Relaxed structures: amorphous In90Mg10 oxide

A learned potential made each cell by melting and quenching, and DFT then relaxed it at 0 K.

A cell of the glass, with its volume free (In36Mg4O58), relaxed in r2SCAN+rVV10:
98
Lattice="10.8782 0 0 0 10.8782 0 0 0 10.8782" pbc="T T T"
In 3.413 2.996 0.074
In 4.399 8.154 0.108
O 9.882 5.036 0.543
O 7.685 10.345 0.603
O 9.837 2.152 0.696
O 1.731 4.082 0.706
O 7.051 4.144 0.749
O 8.643 7.54 0.748
O 0.205 10.682 0.796
O 5.801 6.766 0.968
In 1.161 8.808 0.996
In 5.67 0.55 1.497
O 2.898 7.405 1.546
In 7.083 8.504 1.584
In 9.19 0.404 1.712
Mg 1.922 0.72 1.744
O 4.26 4.209 1.731
O 5.116 9.366 1.772
In 0.062 3.516 1.926
In 2.504 5.453 2.051
In 9.749 6.46 2.167
O 7.324 1.338 2.448
In 6.206 5.192 2.415
O 3.888 1.19 2.486
O 10.778 8.176 2.532
O 2.176 9.897 2.767
O 1.286 2.126 3
O 0.534 5.318 3.027
O 8.083 5.804 3.208
In 3.761 8.399 3.225
In 3.866 2.995 3.546
O 9.897 0.023 3.62
O 7.54 8.874 3.611
O 9.45 3.079 3.693
O 5.184 6.761 3.673
O 5.838 3.877 4.039
In 0.512 9.258 4.149
Mg 3.078 0.244 4.206
In 7.347 2.409 4.211
O 3.076 4.89 4.164
O 2.099 7.698 4.612
In 0.05 1.745 4.679
In 8.976 4.835 4.807
O 4.28 9.683 4.892
In 6.446 7.767 4.991
In 8.376 10.253 5.019
Mg 4.736 5.407 5.131
In 1.423 5.664 5.115
O 3.611 1.811 5.215
O 6.835 0.744 5.287
O 1.356 10.861 5.346
O 10.389 6.044 5.605
O 9.918 8.991 5.778
O 0.887 3.318 6.015
O 7.65 6.259 5.968
O 8.098 3.367 6.104
O 9.653 0.881 6.173
O 4.689 7.093 6.349
In 3.093 8.569 6.27
O 6.886 9.083 6.577
In 5.491 0.007 6.664
O 5.02 4.343 6.74
In 2.533 2.096 6.932
In 9.306 7.297 6.892
In 0.098 10.347 7.196
In 6.991 4.688 7.309
O 1.902 5.917 7.345
O 1.33 8.662 7.41
In 8.623 1.826 7.701
O 4.204 9.534 7.806
O 4.322 1.375 7.864
In 0.414 4.302 7.891
In 3.647 4.957 8.119
In 5.683 7.896 8.058
O 1.531 0.665 8.209
O 6.944 0.609 8.269
O 9.716 5.614 8.259
O 2.238 3.454 8.57
O 6.825 6.215 8.713
O 9.005 8.319 8.659
O 9.672 0.144 8.853
O 10.138 2.853 8.925
O 7.394 3.251 8.865
Mg 5.748 2.114 9.05
In 1.949 7.529 8.973
In 3.372 0.095 9.31
O 3.936 6.762 9.316
In 7.884 9.936 9.395
O 4.741 3.884 9.608
O 6.075 8.854 9.857
In 0.269 1.219 9.963
In 9.531 6.762 9.976
In 5.979 5.344 10.347
O 2.705 9.223 10.31
In 8.721 3.573 10.498
O 0.611 7.317 10.478
O 4.892 1.225 10.585
O 2.22 1.307 10.775

A cell of the glass, with its volume free (In36Mg4O58), relaxed in r2SCAN+rVV10:
98
Lattice="10.8848 0 0 0 10.8848 0 0 0 10.8848" pbc="T T T"
O 1.213 1.471 0.095
O 0.536 9.54 0.097
Mg 5.1 1.44 0.306
In 7.238 6.613 0.345
O 2.914 6.689 0.29
O 9.025 0.556 0.464
Mg 7.035 3.679 0.462
O 10.857 7.043 0.539
O 0.261 4.027 0.659
O 5.491 7.835 0.746
O 6.118 10.667 0.654
O 5.554 5.025 1.025
O 8.772 2.984 1.123
In 2.013 3.055 1.422
In 1.704 8.082 1.486
O 2.977 9.8 1.577
In 10.168 10.158 1.614
O 3.658 1.803 1.682
O 6.285 2.391 1.805
In 4.223 6.345 1.966
O 8.163 5.858 2.244
In 6.064 9.319 2.221
O 8.454 8.936 2.332
In 8.048 1.47 2.401
In 9.864 4.187 2.402
In 9.747 7.254 2.582
O 3.202 4.499 2.736
O 0.344 8.826 2.949
In 4.906 3.289 3.002
In 3.251 0.326 3.096
O 0.749 3.015 3.1
O 0.087 5.728 3.183
O 2.735 7.276 3.189
O 9.753 0.43 3.303
O 5.59 7.421 3.274
O 7.045 10.855 3.51
O 8.892 2.977 3.968
O 4.589 9.797 3.974
In 7.039 6.259 4.107
In 1.694 5.029 4.284
O 4.274 1.824 4.402
O 6.093 4.424 4.44
In 8.703 9.68 4.381
O 1.735 0.407 4.555
In 10.793 1.8 4.569
O 8.676 7.408 4.648
Mg 1.218 9.352 4.697
In 4.073 7.794 4.784
In 5.759 0.298 5.126
O 3.205 5.876 5.527
In 7.644 3.49 5.569
O 10.39 9.348 5.625
O 1.27 3.26 5.711
In 2.797 1.762 6.01
O 0.569 6.025 5.96
O 5.776 6.911 5.964
O 2.68 8.694 6.142
O 7.337 9.827 6.072
O 6.898 1.712 6.201
O 10.037 1.12 6.37
In 9.951 7.393 6.357
In 4.642 5.114 6.73
O 4.515 0.588 6.776
O 8.974 4.498 6.812
In 0.099 4.196 7.213
In 8.305 0.514 7.26
O 6.316 4.096 7.341
In 6.75 8.199 7.282
Mg 0.084 10.412 7.332
In 1.958 6.966 7.371
O 3.641 3.143 7.528
O 1.824 0.556 7.611
O 8.462 7.183 7.795
In 3.481 10.038 7.786
O 0.388 8.349 7.886
In 5.513 2.078 8.076
In 7.762 5.257 8.385
O 3.658 6.166 8.372
O 5.385 9.134 8.437
O 0.676 5.698 8.569
O 9.37 10.176 8.638
O 0.145 2.78 8.758
O 7.104 0.965 8.873
In 2.207 2.276 9.049
O 6.04 6.301 9.352
O 2.77 8.943 9.384
O 3.782 0.908 9.647
In 10.19 8.324 9.656
In 4.459 7.785 9.783
O 5.658 3.014 9.992
In 4.563 4.777 9.958
In 7.642 10.307 10.163
O 8.213 4.944 10.321
O 2.718 3.919 10.383
In 1.188 5.528 10.506
O 8.271 8.316 10.486
In 10.156 2.302 10.585
In 2.351 10.6 10.667

A cell of the glass, with its volume free (In36Mg4O58), relaxed in r2SCAN+rVV10:
98
Lattice="10.941 0 0 0 10.941 0 0 0 10.941" pbc="T T T"
In 2.391 4.599 0.102
In 2.49 10.126 0.225
O 6.596 6.537 0.301
O 8.695 4.663 0.354
O 1.088 8.568 0.382
O 5.939 3.541 0.546
In 5.257 8.162 0.739
O 0.853 5.723 0.918
O 9.164 1.927 1.045
In 7.733 0.026 1.089
In 4.81 1.966 1.306
In 10.457 4.162 1.268
O 0.939 0.387 1.377
In 5.247 5.248 1.441
In 10.532 9.452 1.619
In 8.306 6.384 1.657
O 3.671 9.429 1.791
O 3.541 3.938 1.981
O 4.242 6.89 2.26
O 6.325 0.851 2.517
O 9.292 7.951 2.602
O 6.373 8.858 2.704
O 0.179 3.04 2.847
O 9.065 10.6 2.762
Mg 9.619 1.604 2.944
O 6.731 5.714 2.937
O 3.657 1.137 3.029
O 9.687 5.309 3.016
In 2.561 8.062 2.96
In 1.64 1.561 3.052
In 4.897 10.32 3.261
O 0.732 8.989 3.444
O 1.804 6.315 3.749
Mg 8.094 8.975 3.807
In 5.47 7.311 3.94
O 8.38 2.881 3.998
In 3.111 4.749 3.974
In 10.721 6.95 3.95
O 0.065 1.052 4.376
In 6.774 4.388 4.5
O 3.908 8.756 4.504
O 5.511 2.782 4.63
In 10.198 3.945 4.623
In 7.084 1.348 4.696
O 2.282 2.993 4.741
O 4.861 5.545 4.932
In 10.485 10.119 4.935
In 3.904 1.71 5.256
O 6.99 7.882 5.277
O 8.249 10.585 5.303
O 5.417 10.938 5.29
O 9.769 8.261 5.411
O 10.688 5.683 5.676
O 2.453 0.347 5.822
Mg 0.918 1.681 6.167
O 7.687 5.219 6.17
O 10.293 2.999 6.529
In 6.745 9.616 6.455
In 3.656 9.694 6.455
O 7.454 2.027 6.727
O 10.735 0.018 6.935
In 6.19 6.613 6.903
In 9.544 6.826 6.991
O 5.197 8.525 7.348
In 8.888 0.792 7.517
In 8.457 3.717 7.454
O 2.328 8.504 7.568
O 1.819 2.608 7.657
O 4.345 0.335 7.949
O 4.637 5.757 7.906
O 7.788 7.203 8.219
In 0.783 9.657 8.189
O 7.577 10.254 8.259
In 0.545 4.025 8.376
O 9.742 5.19 8.476
O 10.366 8.181 8.545
In 3.418 7.179 8.837
In 2.969 1.541 8.971
O 7.123 4.227 9.024
O 9.325 2.112 9.103
O 1.653 5.815 9.112
In 5.133 4.46 9.44
O 1.362 0.18 9.536
In 5.528 10.598 9.516
In 8.451 8.809 9.591
Mg 8.132 5.843 9.758
O 3.575 3.253 9.928
O 4.016 8.851 10.052
In 0.254 6.95 10.241
O 0.675 3.219 10.518
O 6.633 1.143 10.588
In 10.694 1.239 10.621
In 7.808 2.868 10.604
O 4.035 5.906 10.617
O 3.923 0.684 10.806
O 9.208 7.241 10.786
O 6.748 9.412 10.821
O 9.501 10.294 10.796

A cell of the glass, with its volume free (In36Mg4O58), relaxed in r2SCAN+rVV10:
98
Lattice="10.9052 0 0 0 10.9052 0 0 0 10.9052" pbc="T T T"
In 9.671 9.945 0.11
In 10.526 2.077 0.177
O 4.216 9.464 0.179
In 7.91 4.344 0.535
In 2.776 10.867 0.631
In 6.646 1.422 0.708
In 6.268 9.155 0.758
In 5.098 6.139 1.12
O 0.712 9.757 1.208
O 0.084 6.58 1.313
O 4.549 1.424 1.392
O 1.568 1.628 1.363
O 2.18 4.394 1.408
O 9.8 3.644 1.557
O 9.608 0.818 1.822
O 8.799 8.761 1.8
O 7.3 5.767 1.957
In 3.268 2.817 2.109
O 7.318 2.831 2.241
O 6.58 10.797 2.217
In 0.358 4.82 2.259
O 3.38 6.692 2.277
O 5.695 7.96 2.332
O 4.719 4.412 2.613
In 10.863 8.217 2.572
In 0.744 0.393 2.825
O 3.077 10.503 2.86
Mg 4.887 0.42 3.103
In 3.631 8.488 3.174
In 8.466 10.421 3.18
In 7.553 7.419 3.267
In 9.207 2.6 3.353
In 6.615 4.411 3.46
In 3.114 5.331 3.764
O 1.637 8.004 3.795
O 10.532 9.972 3.98
O 0.23 2.044 4.06
O 1.077 5.046 4.117
O 2.987 3.016 4.221
O 9.58 7.307 4.221
O 8.943 4.398 4.511
O 7.486 9.157 4.537
O 8.496 1.066 4.68
O 6.601 6.181 4.802
O 5.058 0.819 5.034
O 6.45 3.295 5.243
O 4.316 8.466 5.159
In 10.492 5.763 5.35
In 0.974 9.056 5.398
Mg 6.812 1.38 5.533
In 1.363 2.614 5.691
O 3.828 5.256 5.738
In 4.451 3.125 5.792
In 8.59 8.288 6.02
Mg 5.117 6.9 6.128
In 4.061 10.263 6.15
In 7.618 4.892 6.251
O 2.021 10.509 6.356
In 9.49 0.63 6.497
O 0.938 7.22 6.486
O 0.685 4.418 6.728
O 10.185 9.52 6.794
O 3.06 2.063 6.906
O 9.147 6.41 6.972
O 0.181 1.631 7.17
In 2.308 5.724 7.224
O 7.541 0.867 7.317
O 8.655 3.534 7.481
O 6.434 6.033 7.594
O 7.421 8.749 7.67
O 5.466 3.4 7.801
O 3.882 6.986 7.786
O 4.651 9.942 8.099
In 1.311 0.277 8.349
In 0.189 8.102 8.263
In 10.259 4.419 8.432
In 7.232 2.589 8.643
In 6.589 10.382 8.646
In 3.956 2.272 8.83
O 3.108 4.29 8.779
In 4.983 5.373 8.949
In 7.726 7.116 8.933
O 1.755 9.195 9.027
O 0.677 6.175 9.115
In 3.725 8.395 9.348
O 5.771 1.349 9.611
O 10.521 0.455 9.739
O 2.621 1.051 9.735
O 9.576 8.224 9.709
O 8.801 5.462 9.843
O 0.411 3.663 10.02
O 6.183 7.542 10.286
In 2.025 5.086 10.391
O 3.661 6.44 10.422
O 8.244 2.472 10.475
Mg 10.196 6.597 10.548
O 7.551 10.403 10.535
O 5.893 4.552 10.671

A cell of the glass, with its volume free (In36Mg4O58), relaxed in r2SCAN+rVV10:
98
Lattice="10.9695 0 0 0 10.9695 0 0 0 10.9695" pbc="T T T"
O 9.23 5.52 0.424
O 10.381 8.939 0.362
O 9.276 2.742 0.522
O 6.486 4.976 0.541
O 7.476 8.108 0.451
O 2.495 9.366 0.5
O 4.995 10.536 0.453
O 0.897 3.746 0.732
O 3.801 4.285 0.671
O 8.367 10.901 0.724
In 2.982 0.447 0.955
O 1.25 6.761 1.142
O 6.466 2.195 1.236
O 0.961 0.794 1.272
O 4.36 7.512 1.348
In 7.997 3.979 1.727
In 6.556 10.919 1.783
Mg 10.761 2.335 1.899
In 10.738 5.582 1.902
In 5.015 5.658 1.941
In 10.602 10.286 1.916
In 2.485 3.589 2.115
In 2.506 7.987 2.217
In 7.866 7.773 2.441
O 3.62 1.749 2.586
O 9.776 3.874 2.857
O 9.769 0.87 3.134
In 5.522 2.491 3.194
O 9.344 9.12 3.188
O 6.675 9.351 3.214
O 6.613 4.214 3.336
O 9.209 6.43 3.261
O 3.691 4.78 3.396
O 1.062 9.144 3.384
O 1.171 2.733 3.499
O 6.159 6.762 3.477
O 6.73 0.871 3.78
O 0.691 5.987 3.917
Mg 10.517 7.781 4.078
O 3.269 7.711 4.175
In 8.344 10.512 4.37
Mg 2.786 2.156 4.501
In 5.298 8.397 4.53
In 0 1.365 4.716
In 10.035 4.739 4.76
In 2.493 5.636 4.871
In 2.346 9.538 5.007
O 4.645 2.351 5.1
In 6.589 5.491 5.065
O 4.339 10.11 5.191
O 1.888 0.677 5.434
In 5.712 0.654 5.77
O 10.211 2.895 5.848
O 2.391 3.68 5.917
O 9.896 7.932 5.92
O 9.859 10.902 5.879
O 8.361 5.124 6.026
O 7.158 10.106 6.236
O 5.875 7.344 6.316
O 7.267 1.903 6.545
O 0.102 5.426 6.653
O 3.025 6.482 6.659
O 5.761 4.591 6.814
In 4.149 3.211 7.006
O 1.753 9.441 7.046
In 0.679 3.407 7.206
In 10.641 9.296 7.239
In 9.307 6.547 7.386
In 2.48 0.341 7.519
In 8.618 0.652 7.486
O 4.401 1.17 7.513
In 7.542 3.595 7.677
In 6.414 8.845 7.815
In 4.655 6.161 7.878
In 1.512 6.353 8.028
O 1.693 2.024 8.389
O 10.915 7.578 8.645
O 8.171 7.972 8.602
O 9.168 2.469 8.692
O 3.792 4.366 8.706
O 4.638 9.675 8.703
O 9.905 10.486 8.72
O 8.459 5.15 8.81
O 0.822 4.548 9.062
O 7.239 10.834 9.103
O 5.676 7.161 9.327
In 5.229 0.627 9.434
O 6.387 2.568 9.389
O 2.718 7.302 9.469
In 2.404 3.464 10.029
In 9.999 4.069 10.033
In 7.489 6.405 10.243
In 8.712 9.411 10.17
In 8.014 1.567 10.393
O 3.706 1.804 10.451
In 1.027 8.075 10.466
In 4.301 8.471 10.451
Mg 5.334 3.328 10.864
